Relaxed point defects in Cd2STe (P-4m2)

Each is one defect in a periodic cell, named by the atoms that it adds and removes. Nearby atoms may have rearranged, and its site needn't be the most stable one. Unless it was free, the lattice is the bulk crystal's, which may come from another functional.

One S vacancy (Cd24S11Te12, charge +2), relaxed in r2SCAN+rVV10:
47
Lattice="-4.3879 -8.7758 -6.136 4.3879 -8.7758 6.136 -8.7758 4.3879 6.136" pbc="T T T"
Te -6.683 -6.622 -3.082
Cd -6.465 -4.415 -1.351
Cd -2.276 -13.093 -1.311
Cd -6.498 -8.772 -1.309
Cd -2.252 -8.785 -1.314
Cd -2.15 -4.471 -1.344
S -8.703 -8.832 0.005
S -4.371 -8.763 0.047
S -4.31 -4.434 -0.014
S -8.579 -4.394 0.101
Cd -8.705 -6.665 1.331
Cd 0.046 -6.671 1.348
Cd -4.417 -2.264 1.303
Cd -8.726 -2.133 1.34
Cd -4.412 -10.945 1.381
Cd -0.012 -10.871 1.353
Cd -4.338 -6.574 1.396
Cd -0.027 -14.62 1.784
Cd 0.008 -2.937 1.768
Te -10.897 -6.54 3.043
Te -10.928 -2.262 3.035
Te -2.24 -2.135 3.041
Te -2.202 -10.982 3.082
Te 2.202 -11.035 3.081
Te -6.629 -10.923 3.093
Te -6.546 -6.588 3.056
Te -2.138 -6.574 3.08
Te -6.561 -2.197 3.055
Cd -5.796 -13.159 4.379
Cd 1.408 -8.769 4.356
Cd -6.622 -4.394 4.731
Cd -2.378 -8.771 4.77
Cd -6.575 -8.728 4.804
Cd -2.239 -4.353 4.755
Cd -6.456 -0.044 4.788
S -8.706 -0.159 6.05
S -8.812 -8.617 6.07
S -8.793 -4.385 6.083
S -4.428 -4.386 6.077
S -0.065 -4.345 6.14
S -0.221 -8.789 6.192
S -4.462 -8.72 6.199
Cd -0.096 -6.546 7.432
Cd -4.381 -2.27 7.447
Cd -4.41 -6.485 7.472
Te -2.25 -6.617 9.232
Te -6.53 -2.128 9.227

One S vacancy (Cd24S11Te12, charge -2), relaxed in r2SCAN+rVV10:
47
Lattice="-4.3879 -8.7758 -6.136 4.3879 -8.7758 6.136 -8.7758 4.3879 6.136" pbc="T T T"
Te -2.488 -10.947 -3.31
Te -6.304 -6.656 -3.318
Te -2.24 -6.539 -3.05
Cd -2.249 -13.169 -1.551
Cd -2.177 -8.83 -1.468
Cd -6.479 -4.51 -1.474
Cd -6.607 -8.725 -1.421
Cd -2.073 -4.357 -1.327
S -4.376 -8.746 -0.055
S -8.643 -4.396 -0.059
S -8.767 -8.753 0.02
S -0.026 -8.808 -0.022
S -4.34 -4.347 -0.015
S 0.045 -4.382 0.124
Cd 0.362 -15.723 0.813
Cd -0.388 -1.776 0.857
Cd -0.001 -11.072 1.261
Cd -4.372 -10.956 1.277
Cd -4.372 -6.558 1.312
Cd 0.086 -6.63 1.417
Cd -8.873 -6.529 1.378
Cd -8.793 -2.257 1.383
Cd -4.395 -2.175 1.415
Te -6.518 -10.98 3.02
Te -2.182 -10.992 3.038
Te 2.136 -10.949 3.039
Te -6.597 -6.539 3.039
Te -2.193 -6.606 3.075
Te -2.179 -2.244 3.125
Te -6.601 -2.127 3.138
Te 2.226 -6.854 3.258
Cd -6.595 -8.772 4.741
Cd -2.237 -8.813 4.814
Cd -6.569 -4.373 4.822
Cd -2.201 -4.415 4.843
Cd -6.608 0.124 4.819
Cd -6.801 -12.833 5.271
Cd 2.373 -9.102 5.287
S -8.845 -8.816 5.999
S 0.025 -4.418 6.131
S -4.421 -8.783 6.18
S -0.115 -8.737 6.228
S -4.392 -4.402 6.198
Cd -4.339 -6.605 7.608
Cd -4.423 -2.162 7.568
Cd -0.006 -6.555 7.656
Te -2.203 -6.306 9.435

One Te vacancy (Cd24S12Te11, charge +2), relaxed in r2SCAN+rVV10:
47
Lattice="-4.3879 -8.7758 -6.136 4.3879 -8.7758 6.136 -8.7758 4.3879 6.136" pbc="T T T"
Te -6.389 -6.617 -3.075
Cd -2.229 -13.051 -1.476
Cd -6.606 -8.821 -1.361
Cd -6.548 -4.385 -1.435
Cd -2.179 -9.071 -0.97
Cd -2.214 -4.067 -0.933
S -8.778 -4.431 -0.093
S -4.343 -13.153 -0.02
S -4.427 -8.759 0.035
S 0.047 -8.778 0.09
S -4.459 -4.372 0.079
S 0.04 -4.368 0.081
Cd -0.315 -15.365 0.901
Cd -8.475 -2.208 0.979
Cd -8.738 -6.596 1.312
Cd -4.415 -11.006 1.371
Cd 0.005 -11.019 1.42
Cd -4.39 -6.584 1.41
Cd 0.021 -6.571 1.43
Cd -0.066 -2.144 1.433
Cd -4.544 -2.143 1.462
Te -6.614 -10.966 3.038
Te -10.952 -6.381 3.015
Te -2.207 -10.928 3.072
Te -6.603 -6.57 3.057
Te -2.191 -6.547 3.082
Te -6.798 -2.191 3.148
Te -2.284 -2.23 3.084
Cd -6.591 -13.179 4.692
Cd 2.13 -8.89 4.68
Cd -6.571 -8.776 4.718
Cd -2.141 -8.722 4.782
Cd -6.573 -4.434 4.801
Cd -2.187 -4.396 4.844
Cd -6.596 0.072 4.773
S -8.78 -8.717 6.046
S -4.397 -8.743 6.088
S -4.404 -4.389 6.145
S -4.409 0.008 6.111
S 0.023 -8.798 6.151
Cd -4.293 -6.564 7.483
Cd 0.149 -6.572 7.465
Cd -4.412 -2.184 7.458
Te -2.08 -6.59 9.136
Te -6.517 -6.78 9.172
Te -6.55 -2.199 9.241
S -4.397 -4.461 12.174

One Te vacancy (Cd24S12Te11, charge -2), relaxed in r2SCAN+rVV10:
47
Lattice="-4.3879 -8.7758 -6.136 4.3879 -8.7758 6.136 -8.7758 4.3879 6.136" pbc="T T T"
Te -6.157 -6.592 -3.252
Te -2.234 -10.54 -2.907
Cd -2.127 -12.934 -1.382
Cd -6.597 -8.688 -1.41
Cd -2.15 -7.943 -1.377
Cd -2.143 -5.193 -1.367
Cd -6.597 -4.49 -1.405
S -8.781 -4.437 -0.065
S -4.356 -13.135 -0.027
S 0.008 -13.122 0.023
S -4.428 -8.755 -0.036
S -4.425 -4.389 -0.031
S 0.049 -8.762 0.08
Cd -4.362 -10.916 1.33
Cd -4.437 -6.57 1.321
Cd 0.82 -15.398 1.388
Cd 0.127 -10.962 1.403
Cd -8.916 -6.55 1.371
Cd 0.096 -6.562 1.411
Cd -9.604 -2.217 1.369
Cd -4.641 -2.246 1.367
Cd 0.009 -2.187 1.426
Te -7.025 -2.194 2.913
Te -6.641 -6.545 3.045
Te -2.343 -2.179 3.045
Te -6.57 -10.98 3.07
Te -2.16 -10.977 3.064
Te -2.2 -6.566 3.059
Te 2.255 -11.391 3.219
Te 2.24 -6.576 3.221
Cd -6.592 -13.267 4.742
Cd -6.634 -4.299 4.749
Cd -6.639 -0.051 4.708
Cd 2.233 -9.004 4.752
Cd -2.222 -8.775 4.801
Cd -6.603 -8.732 4.793
Cd -2.208 -4.366 4.805
S -4.407 -8.75 6.128
S 0.018 -8.818 6.113
S -4.438 -4.366 6.149
S -4.437 0.029 6.1
S -8.759 4.316 6.109
S -8.719 0.02 6.206
Cd 0.273 -6.593 7.444
Cd -4.422 -6.592 7.514
Cd -4.411 -2.151 7.505
Te -2.05 -6.627 9.067

One Te vacancy (Cd24S12Te11, charge -1, atomic moments summing to 0.5 μB), relaxed in r2SCAN+rVV10:
47
Lattice="-4.3879 -8.7758 -6.136 4.3879 -8.7758 6.136 -8.7758 4.3879 6.136" pbc="T T T"
Te -6.221 -6.562 -3.208
Te -2.246 -10.639 -2.937
Cd -2.171 -8.044 -1.526
Cd -2.174 -5.089 -1.491
Cd -6.596 -8.696 -1.408
Cd -6.617 -4.448 -1.364
Cd -2.104 -13.005 -1.348
S -4.37 -8.708 -0.086
S -4.381 -4.436 -0.063
S -4.346 -13.133 -0.024
S -0.031 -8.733 0.006
S -13.094 -4.411 0.026
S -8.821 -4.368 -0.005
S -0.014 -4.422 0.004
Cd -4.328 -10.89 1.285
Cd -4.56 -2.261 1.334
Cd 0.096 -10.936 1.378
Cd -8.911 -6.552 1.354
Cd -4.43 -6.577 1.356
Cd 0.046 -6.58 1.423
Cd -0.01 -2.224 1.385
Cd 0.725 -15.379 1.494
Cd -9.507 -2.22 1.504
Te -6.935 -2.2 2.911
Te -6.543 -10.962 3.026
Te -6.652 -6.54 3.046
Te -2.164 -10.973 3.068
Te -2.22 -6.597 3.108
Te -2.313 -2.188 3.052
Te 2.239 -11.295 3.206
Te 2.237 -6.579 3.182
Cd -6.581 -13.225 4.715
Cd -6.638 -0.056 4.715
Cd 2.26 -8.932 4.796
Cd -6.584 -8.742 4.763
Cd -2.205 -4.375 4.812
Cd -6.633 -4.304 4.763
Cd -2.239 -8.809 4.853
S 0.026 -8.813 6.127
S -4.439 -4.378 6.149
S -4.433 0.03 6.094
S -8.713 -8.773 6.196
S -4.448 -8.812 6.19
Cd -4.415 -6.596 7.515
Cd 0.231 -6.583 7.455
Cd -4.399 -2.157 7.491
Te -2.072 -6.622 9.097

One Cd vacancy (Cd23S12Te12, charge -1, atomic moments summing to 0.6 μB), relaxed in r2SCAN+rVV10:
47
Lattice="-4.3879 -8.7758 -6.136 4.3879 -8.7758 6.136 -8.7758 4.3879 6.136" pbc="T T T"
S -4.372 -8.822 -6.032
Te -2.68 -6.568 -3.258
Te -6.101 -6.594 -3.199
Te -2.259 -10.97 -3.085
Cd -2.24 -8.673 -1.462
Cd -6.555 -8.698 -1.391
Cd -6.571 -4.479 -1.402
Cd -2.26 -4.454 -1.446
Cd -2.059 -13.118 -1.292
S -0.053 -4.453 -0.068
S -8.792 -4.413 -0.055
S -4.325 -13.158 0.02
S -4.378 -8.791 0.022
S -4.395 -4.385 0.025
S -0.003 -13.131 0.133
Cd 0.015 -10.901 1.259
Cd -0.065 -2.252 1.276
Cd -9.038 -2.238 1.324
Cd -4.357 -10.972 1.408
Cd -8.823 -6.572 1.357
Cd -4.378 -6.592 1.364
Cd 0.008 -6.583 1.38
Cd -4.447 -2.19 1.382
Te -6.761 -2.193 3.014
Te -6.572 -10.969 3.113
Te -2.132 -10.968 3.102
Te -6.594 -6.592 3.057
Te -2.192 -6.593 3.115
Te 2.197 -6.566 3.107
Te -2.236 -2.205 3.1
Cd -6.701 -13.212 4.821
Cd 2.33 -8.796 4.836
Cd -6.569 -4.379 4.77
Cd -2.162 -4.39 4.844
Cd -6.598 0.005 4.759
Cd -6.711 -8.757 4.86
Cd -2.198 -8.797 4.852
S -4.429 -8.787 6.146
S 0.057 -8.785 6.139
S -8.817 -4.311 6.062
S -4.381 0.008 6.104
S -4.39 -4.387 6.16
Cd -4.315 -6.605 7.524
Cd 0.295 -6.59 7.484
Cd -4.378 -2.172 7.521
Te -1.998 -6.585 9.145
Te -6.562 -6.564 9.179

One interstitial S atom (Cd24S13Te12, charge -2), relaxed in r2SCAN+rVV10:
49
Lattice="-4.3879 -8.7758 -6.136 4.3879 -8.7758 6.136 -8.7758 4.3879 6.136" pbc="T T T"
Te -6.473 -6.595 -3.142
Te -2.172 -6.52 -2.669
Cd -2.231 -13.138 -1.444
Cd -6.568 -8.741 -1.36
Cd -6.488 -4.439 -1.364
Cd -2.159 -8.811 -1.231
Cd -2.155 -4.285 -1.134
S -0.179 -13.024 -0.027
S -4.403 -8.773 0.011
S -8.556 -4.576 0.019
S -0.162 -0.142 -0.032
S 0.045 -8.802 0.072
S -4.389 -4.315 0.109
Cd 0.152 -15.349 1.346
Cd -4.353 -11.032 1.254
Cd -8.725 -6.677 1.343
Cd -4.394 -6.576 1.348
Cd 0.062 -6.574 1.326
Cd -0.076 -10.992 1.408
Cd -8.857 -2.201 1.376
Cd -0.032 -2.156 1.404
Cd -4.431 -2.117 1.423
Te -6.65 -11.003 2.683
Te -2.153 -6.565 3
Te -10.953 -6.51 3.041
Te 2.174 -11.041 3.052
Te -2.265 -10.947 3.127
Te -6.561 -6.712 3.097
Te -6.655 -2.193 3.077
Te -2.225 -2.21 3.129
Cd 2.141 -8.843 4.746
Cd -6.677 -4.464 4.699
Cd -6.641 0.067 4.707
Cd -6.542 -13.071 4.796
Cd -6.572 -8.915 4.788
Cd -2.168 -8.702 4.798
Cd -2.251 -4.433 4.804
S -4.492 -4.424 6.026
S -4.439 0.013 6.006
S -6.531 -10.992 6.142
S 0.001 -8.755 6.149
S -0.015 -4.458 6.052
S -4.222 -8.592 6.178
S -8.686 0.046 6.224
Cd -4.478 -2.198 7.266
Cd 0.045 -6.571 7.506
Cd -4.364 -6.496 7.516
Te -2.155 -6.477 9.217
Te -6.537 -2.224 9.179

One interstitial S atom (Cd24S13Te12, charge -1, atomic moments summing to 0.7 μB), relaxed in r2SCAN+rVV10:
49
Lattice="-4.3879 -8.7758 -6.136 4.3879 -8.7758 6.136 -8.7758 4.3879 6.136" pbc="T T T"
Te -6.518 -6.603 -3.122
Te -2.23 -6.589 -2.889
Cd -2.284 -13.118 -1.417
Cd -6.564 -8.767 -1.365
Cd -6.464 -4.444 -1.363
Cd -2.187 -8.841 -1.311
Cd -2.151 -4.331 -1.305
S -0.157 -0.164 -0.053
S -0.196 -13.012 -0.029
S -4.389 -8.78 0.01
S -0.001 -8.768 0.016
S -8.551 -4.574 0.023
S -4.329 -4.362 0.048
Cd -0.01 -15.374 1.232
Cd -4.332 -11 1.321
Cd 0.043 -6.573 1.325
Cd -8.766 -2.208 1.313
Cd -0.097 -10.942 1.377
Cd -8.709 -6.692 1.358
Cd -4.377 -6.579 1.36
Cd -4.404 -2.164 1.378
Cd -0.055 -2.22 1.357
Te -6.589 -10.942 2.895
Te -10.974 -6.552 2.996
Te -2.151 -6.561 3.021
Te -6.547 -6.644 3.11
Te 2.19 -6.603 3.082
Te -6.616 -2.188 3.061
Te -2.218 -2.215 3.105
Te -2.232 -10.944 3.153
Cd 2.119 -8.856 4.746
Cd -6.642 -4.409 4.742
Cd -6.592 0.031 4.743
Cd -2.157 -8.695 4.804
Cd -2.25 -4.414 4.799
Cd -6.518 -13.163 4.868
Cd -6.565 -8.757 4.898
S -6.548 -10.976 6.141
S -4.454 -4.36 6.09
S -0.049 -4.41 6.112
S -8.731 -0.004 6.141
S -4.397 -0.035 6.069
S -0.001 -8.761 6.163
S -4.22 -8.587 6.198
Cd -4.447 -2.193 7.437
Cd 0.017 -6.567 7.508
Cd -4.344 -6.466 7.523
Te -6.613 -6.622 9.135
Te -2.157 -6.509 9.244

One interstitial Te atom (Cd24S12Te13, charge -2), loosely relaxed in r2SCAN+rVV10:
49
Lattice="-4.3879 -8.7758 -6.136 4.3879 -8.7758 6.136 -8.7758 4.3879 6.136" pbc="T T T"
Te -6.711 -6.604 -3.015
Te -2.324 -11.252 -2.616
Cd -1.893 -4.515 -1.491
Cd -6.597 -8.926 -1.42
Cd -6.281 -4.391 -1.409
Cd -2.164 -8.813 -1.326
Cd -2.304 -13.49 -1.07
S -4.001 -4.536 -0.132
S -4.413 -8.804 -0.042
S 0.001 -8.702 0.024
S -0.036 -13.231 0.093
S 0.037 -4.233 0.115
S -8.563 -8.877 0.193
Te -10.134 -5.294 0.23
S -7.109 -3.691 0.783
Cd -4.401 -11.037 1.23
Cd -0.054 -10.936 1.282
Cd -4.375 -6.597 1.267
Cd -0.02 -6.451 1.325
Cd 0.266 -1.911 1.322
Cd -0.082 -15.424 1.433
Cd -4.871 -2.507 1.406
Cd -8.487 -1.828 1.642
Cd -8.736 -7.008 1.927
Te -2.253 -2.172 2.811
Te -2.243 -10.998 2.972
Te 2.134 -11.037 2.987
Te -6.579 -10.851 2.986
Te -10.904 -2.339 2.955
Te 2.146 -6.673 3.062
Te -2.205 -6.633 3.063
Te -6.419 -6.466 3.241
Te -6.481 -1.55 3.628
Cd -7.348 -13.092 4.33
Cd -2.197 -4.29 4.599
Cd 1.724 -8.892 4.732
Cd -6.7 -4.059 4.658
Cd -6.715 -8.759 4.8
Cd -2.32 -8.843 4.762
Cd -6.393 0.822 5.311
S -4.423 -4.33 5.936
S 3.882 -8.627 6.023
S -4.514 -8.777 6.066
S -0.268 -8.929 6.249
S -0.184 -4.533 6.207
Cd -4.628 -6.502 7.166
Cd -4.431 -2.331 7.458
Cd -0.183 -6.718 7.577
Te -2.549 -6.607 8.945

S in place of one Cd atom (Cd23S13Te12, charge +1, atomic moments summing to 0.7 μB), relaxed in r2SCAN+rVV10:
48
Lattice="-4.3879 -8.7758 -6.136 4.3879 -8.7758 6.136 -8.7758 4.3879 6.136" pbc="T T T"
Te -2.235 -10.972 -3.125
Te -2.359 -6.604 -3.07
Te -6.455 -6.595 -3.045
Cd -2.165 -13.155 -1.388
Cd -6.543 -8.928 -1.278
Cd -2.28 -8.92 -1.279
Cd -6.581 -4.324 -1.295
Cd -2.213 -4.318 -1.325
S -8.815 -4.421 -0.056
S -4.361 -13.139 -0.038
S -4.388 -4.381 0.019
S 0.017 -0.142 0.029
S -4.408 -8.794 0.085
Cd -8.864 -2.214 1.212
Cd 0.035 -10.818 1.313
Cd -8.781 -6.582 1.341
Cd -0.047 -2.285 1.273
Cd -4.403 -11.026 1.431
Cd -4.384 -6.556 1.394
Cd 0.005 -6.569 1.384
Cd -4.472 -2.159 1.376
S -0.019 -14.928 1.801
Te -6.737 -2.227 3.029
Te -2.231 -2.227 3.04
Te -6.615 -11.006 3.096
Te -2.145 -10.979 3.052
Te -6.602 -6.586 3.062
Te -2.19 -6.579 3.092
Te 2.196 -6.615 3.094
Cd -6.581 -0.01 4.725
Cd -6.688 -13.236 4.781
Cd -6.565 -8.787 4.768
Cd -2.18 -8.79 4.781
Cd 2.326 -8.846 4.79
Cd -6.566 -4.399 4.783
Cd -2.218 -4.385 4.811
S -4.382 -8.77 6.118
S 0.056 -8.821 6.066
S -8.763 -8.548 6.065
S -8.819 -4.285 6.06
S -8.775 -0.075 6.072
S -4.386 0.01 6.096
S -4.4 -4.382 6.156
Cd 0.117 -6.602 7.3
Cd -4.276 -6.586 7.503
Cd -4.405 -2.171 7.495
Te -6.531 -6.609 9.133
Te -1.994 -6.604 9.133

Te in place of one Cd atom (Cd23S12Te13, charge +2), relaxed in r2SCAN+rVV10:
48
Lattice="-4.3879 -8.7758 -6.136 4.3879 -8.7758 6.136 -8.7758 4.3879 6.136" pbc="T T T"
Te -6.542 -6.597 -3.166
Cd -2.209 -13.092 -1.344
Cd -6.542 -8.873 -1.312
Cd -2.274 -8.85 -1.294
Cd -6.503 -4.329 -1.336
Cd -2.248 -4.322 -1.317
S -8.733 -4.451 -0.071
S -4.405 -13.109 -0.016
S -4.382 -4.422 0.036
S -0.001 -12.902 0.083
S -4.412 -8.767 0.053
S 0.039 -0.268 0.06
Te -0.008 -15.344 1.156
Cd -8.738 -2.226 1.177
Cd -8.747 -6.61 1.332
Cd -4.446 -10.981 1.42
Cd 0.023 -10.692 1.443
Cd -4.382 -6.591 1.434
Cd 0.022 -6.572 1.42
Cd -0.027 -2.456 1.43
Cd -4.462 -2.185 1.366
Te -10.95 -6.555 3.04
Te -11.025 -2.207 2.955
Te -6.686 -2.221 3.048
Te -6.632 -10.955 3.148
Te -2.204 -10.965 3.065
Te -6.605 -6.561 3.085
Te -2.18 -6.566 3.105
Te 2.224 -6.561 3.148
Te -2.251 -2.21 3.055
Cd -6.559 -13.213 4.759
Cd -2.205 -8.774 4.779
Cd 2.22 -8.816 4.786
Cd -6.56 -8.721 4.801
Cd -6.568 -4.381 4.803
Cd -2.244 -4.373 4.81
Cd -6.567 -0.028 4.755
S -4.386 -8.753 6.141
S 0.014 -8.813 6.099
S -8.816 -4.27 6.074
S -8.79 -0.103 6.057
S -4.371 0.001 6.098
S -4.41 -4.364 6.174
Cd -0.026 -6.578 7.298
Cd -4.301 -6.56 7.491
Cd -4.4 -2.167 7.505
Te -6.514 -6.592 9.186
Te -2.076 -6.609 9.18

Cd in place of one S atom (Cd25S11Te12, charge +2), relaxed in r2SCAN+rVV10:
48
Lattice="-4.3879 -8.7758 -6.136 4.3879 -8.7758 6.136 -8.7758 4.3879 6.136" pbc="T T T"
Te -6.71 -6.586 -3.042
Cd -2.291 -13.102 -1.359
Cd -2.166 -4.459 -1.401
Cd -6.527 -8.768 -1.27
Cd -2.258 -8.78 -1.333
Cd -6.435 -4.356 -1.295
S -0.062 -12.983 -0.08
S -8.734 -8.827 0.016
S -4.375 -8.76 0.045
S -4.284 -4.411 0.013
S -8.587 -4.392 0.097
Cd -0.974 -0.008 0.963
Cd -8.729 -6.655 1.34
Cd -4.436 -2.209 1.303
Cd -8.747 -2.126 1.336
Cd -4.432 -10.944 1.384
Cd -0.022 -10.853 1.374
Cd 0.026 -6.687 1.359
Cd -4.36 -6.569 1.402
Cd -0.061 -14.724 1.639
Cd -0.022 -2.853 1.636
Te -10.953 -6.535 3.011
Te -10.977 -2.264 2.995
Te -2.219 -10.991 3.075
Te 2.181 -11 3.083
Te -6.649 -10.92 3.094
Te -6.572 -6.595 3.06
Te -2.157 -6.563 3.075
Te 2.206 -6.54 3.094
Te -6.581 -2.197 3.053
Te -2.263 -2.174 3.094
Cd -5.831 -13.154 4.396
Cd -2.349 -8.772 4.746
Cd 1.907 -8.772 4.676
Cd -6.626 -4.397 4.733
Cd -6.59 -8.733 4.813
Cd -2.228 -4.419 4.83
Cd -6.477 -0.04 4.778
S -8.735 -0.18 6.028
S -0.175 -8.783 6.131
S -8.811 -4.386 6.069
S -4.44 -4.384 6.094
S -4.452 -8.725 6.176
S -0.047 -4.359 6.161
Cd -0.126 -6.588 7.431
Cd -4.445 -6.509 7.474
Cd -4.421 -2.261 7.473
Te -2.275 -6.611 9.231

Cd in place of one S atom (Cd25S11Te12, charge -2), relaxed in r2SCAN+rVV10:
48
Lattice="-4.3879 -8.7758 -6.136 4.3879 -8.7758 6.136 -8.7758 4.3879 6.136" pbc="T T T"
Te -6.354 -6.588 -3.225
Te -2.229 -11.044 -3.018
Te -2.27 -6.553 -2.997
Cd -6.57 -8.77 -1.469
Cd -2.248 -8.805 -1.363
Cd -6.596 -4.511 -1.374
Cd -2.172 -4.319 -1.364
Cd -2.285 -13.21 -1.287
Cd -11.314 -4.395 -0.472
S -8.702 -8.78 0.003
S -4.423 -8.802 0.027
S -4.372 -4.348 -0.021
S -8.714 -4.401 0.075
Cd -0.841 -0.004 0.409
Cd 0.473 -15.218 0.761
Cd 0.468 -2.329 0.794
Cd -4.34 -6.552 1.29
Cd -4.509 -10.989 1.416
Cd -0.042 -10.9 1.405
Cd -0.034 -6.657 1.352
Cd -8.777 -6.592 1.426
Cd -4.256 -2.181 1.392
Cd -8.79 -2.25 1.49
Te -1.929 -2.209 2.933
Te -2.262 -11.001 3.101
Te 2.162 -10.873 3.076
Te -6.509 -6.552 3.052
Te -2.216 -6.596 3.107
Te -6.488 -2.229 3.083
Te -6.596 -11.166 3.245
Cd -6.606 -8.795 4.684
Cd -6.473 0.041 4.689
Cd -2.518 -8.808 4.815
Cd 1.591 -8.688 4.781
Cd -6.556 -4.394 4.846
Cd -2.192 -4.303 4.751
S -8.802 -8.518 6.018
S -8.711 -0.248 5.987
S -8.805 -4.404 6.093
S -4.355 -4.381 6.17
S -0.061 -4.428 6.206
S -4.578 -8.781 6.285
S -0.454 -8.754 6.277
Cd -4.304 -6.557 7.603
Cd -4.295 -2.174 7.557
Cd -0.025 -6.591 7.677
Te -6.61 -2.183 9.16
Te -2.19 -6.34 9.418

Cd in place of one S atom (Cd25S11Te12, charge -4), relaxed in r2SCAN+rVV10:
48
Lattice="-4.3879 -8.7758 -6.136 4.3879 -8.7758 6.136 -8.7758 4.3879 6.136" pbc="T T T"
Cd -5.146 -8.683 -4.241
Te -2.505 -10.963 -3.122
Te -2.56 -6.542 -3.142
Te -6.594 -6.487 -2.867
Cd -2.244 -13.192 -1.49
Cd -2.221 -4.35 -1.454
Cd -2.23 -8.732 -1.422
Cd -6.74 -8.78 -1.24
Cd -6.617 -4.289 -1.139
S -0.072 -8.762 -0.056
S -4.412 -8.732 0.005
S -8.875 -4.341 0.031
S -4.343 -4.319 0.076
Cd -4.312 -10.986 1.262
Cd 0.041 -10.94 1.346
Cd 0.013 -6.596 1.36
Cd -8.997 -6.505 1.42
Cd -4.357 -6.541 1.362
Cd -9.021 -2.211 1.454
Cd -4.281 -2.115 1.456
Te -6.513 -11.04 2.941
Te -6.645 -6.55 2.994
Te -6.648 -2.191 3.007
Te -2.18 -10.965 3.097
Te 2.143 -10.777 3.155
Te 2.109 -6.8 3.168
Te -2.2 -6.646 3.152
Te -2.154 -2.299 3.266
Cd -6.588 -8.815 4.671
Cd -6.638 0.058 4.697
Cd -6.625 -4.371 4.782
Cd -6.924 -13.197 5.009
Cd -2.124 -8.83 4.962
Cd -2.28 -4.487 4.967
Cd 3.089 -8.786 5.205
S -8.819 -8.575 5.956
S -8.823 -0.128 6.045
S 0.173 -8.856 6.062
S -4.452 -8.831 6.134
S 0.02 -4.477 6.157
S -4.513 -4.439 6.231
S -4.54 0.015 6.227
Cd -8.352 -11.108 6.333
Cd -8.364 2.4 6.483
Cd 0.141 -6.735 7.469
Cd -4.488 -6.696 7.573
Cd -4.498 -2.187 7.593
Te -2.128 -6.528 9.069

Cd in place of one S atom (Cd25S11Te12, charge -1, atomic moments summing to 0.5 μB), relaxed in r2SCAN+rVV10:
48
Lattice="-4.3879 -8.7758 -6.136 4.3879 -8.7758 6.136 -8.7758 4.3879 6.136" pbc="T T T"
Te -6.335 -6.642 -3.334
Te -2.282 -11.002 -3.125
Te -2.25 -6.551 -3.063
Cd -6.485 -4.524 -1.487
Cd -2.291 -13.196 -1.395
Cd -2.242 -8.784 -1.419
Cd -6.566 -8.689 -1.441
Cd -2.178 -4.343 -1.377
S -0.056 -8.884 -0.067
Cd -0.245 -0.39 -0.097
S -8.719 -8.731 0.003
S -4.396 -8.74 -0.028
S -4.362 -4.364 -0.017
S -8.544 -4.346 0.052
Cd 0.396 -15.405 0.827
Cd -4.37 -10.951 1.286
Cd -0.042 -11.034 1.325
Cd -4.357 -6.553 1.33
Cd -0.019 -6.794 1.374
Cd -8.797 -6.548 1.378
Cd -0.147 -2.653 1.356
Cd -4.424 -2.22 1.389
Cd -8.737 -2.19 1.484
Te -6.52 -10.884 3.025
Te -6.556 -6.471 3.049
Te -2.223 -10.983 3.077
Te 2.084 -10.897 3.091
Te 2.164 -6.663 3.082
Te -2.21 -6.619 3.108
Te -2.256 -2.267 3.165
Te -6.551 -2.104 3.187
Cd -6.58 -8.674 4.734
Cd -2.436 -8.81 4.826
Cd -6.547 0.164 4.818
Cd -2.253 -4.445 4.883
Cd -6.571 -4.343 4.853
Cd 1.711 -8.757 4.972
Cd -6.507 -12.634 5.286
S -8.823 -8.703 5.991
S -8.771 -0.317 6.063
S -4.42 -4.404 6.25
S -0.037 -4.428 6.182
S -4.518 -8.737 6.284
S -0.393 -8.721 6.347
Cd -4.386 -2.147 7.528
Cd -4.359 -6.557 7.696
Cd -0.085 -6.519 7.745
Te -2.249 -6.229 9.53

Cd in place of one S atom (Cd25S11Te12, charge -3, atomic moments summing to 0.5 μB), relaxed in r2SCAN+rVV10:
48
Lattice="-4.3879 -8.7758 -6.136 4.3879 -8.7758 6.136 -8.7758 4.3879 6.136" pbc="T T T"
Cd -5.172 -8.714 -4.349
Te -2.548 -10.94 -3.16
Te -2.584 -6.601 -3.204
Te -6.566 -6.538 -2.932
Cd -2.208 -13.103 -1.463
Cd -2.184 -4.455 -1.477
Cd -2.203 -8.746 -1.428
Cd -6.752 -8.771 -1.227
Cd -6.532 -4.34 -1.21
S -0.042 -8.766 -0.043
S -4.404 -8.737 -0.012
S -8.736 -4.361 0.054
S -4.301 -4.341 0.052
Cd -4.344 -10.966 1.273
Cd -4.366 -6.556 1.348
Cd 0.061 -10.909 1.399
Cd 0.02 -6.623 1.396
Cd -8.991 -6.508 1.466
Cd -9.002 -2.231 1.469
Cd -4.311 -2.16 1.456
Te -6.497 -11.054 3.007
Te -6.626 -6.546 3.007
Te -6.646 -2.189 3.026
Te -2.186 -10.98 3.082
Te -2.208 -6.624 3.137
Te 2.195 -10.827 3.19
Te 2.146 -6.729 3.193
Te -2.146 -2.253 3.218
Cd -6.59 -8.79 4.684
Cd -6.607 0.043 4.717
Cd -6.595 -4.368 4.784
Cd -2.233 -8.831 4.899
Cd -2.221 -4.447 4.919
Cd -6.779 -13.179 5.133
Cd 2.624 -8.776 5.272
S -8.798 -8.552 6.004
S -8.81 -0.173 6.05
S 0.011 -8.843 6.115
Cd -8.42 -11.141 6.203
S -4.476 -8.817 6.175
S 0.039 -4.45 6.153
S -4.457 -4.415 6.205
S -4.529 0.013 6.263
Cd -8.4 2.407 6.332
Cd 0.084 -6.683 7.496
Cd -4.431 -6.643 7.57
Cd -4.445 -2.203 7.609
Te -2.129 -6.489 9.149
